Relaxed surfaces of MoMn3B4 (Pm)

Miller indices refer to the conventional cell with roughly a = 6.1 Å, b = 3.0 Å, c = 4.2 Å, beta = 111.3°. A slab's termination, or an adsorbate's site, needn't be the most stable one. Unless it was free, the lattice is the bulk crystal's, which may come from another functional.

A (210) slab (20 B, 15 Mn and 5 Mo atoms, net moment 41.2 μB), relaxed in r2SCAN with the first 20 atoms held:
40
Lattice="4.2683 0 0 2.0817 8.266 0 0 0 23.6595" pbc="T T F"
B 3.153 1.961 6.077
Mn 0.004 0.016 6.224
B 2.052 6.113 6.179
Mo 3.13 4.163 6.294
Mn 1.031 2.491 6.648
B 2.206 0.612 6.743
Mn 4.197 6.645 6.681
B 5.315 4.767 6.763
B 5.173 8.035 8.096
B 1.989 3.964 8.161
Mo 3.157 2.025 8.324
Mn 2.077 6.168 8.318
Mn 1.022 0.359 8.728
Mn 4.204 4.516 8.754
B 1.038 2.616 8.929
B 4.222 6.701 8.878
B 1.983 1.788 10.234
B 5.193 5.857 10.167
Mn 2.081 3.989 10.376
Mo 5.237 8.117 10.37
Mn 4.204 2.342 10.829
Mn 3.095 6.452 10.791
B 1.039 0.442 10.985
B 4.233 4.531 10.951
B 0.934 3.697 12.26
B 4.06 7.884 12.287
Mo 5.229 5.95 12.443
Mn 2.077 1.807 12.461
Mn 4.2 0.189 12.871
Mn 3.098 4.294 12.851
B 4.251 2.365 13.03
B 3.126 6.54 13.051
B 0.925 1.563 14.465
Mo 0.979 3.805 14.471
B 4.051 5.723 14.48
Mn 4.151 7.967 14.472
B 4.208 0.225 14.999
Mn 3.119 2.138 14.977
B 3.108 4.352 15.031
Mn 2.017 6.351 14.974
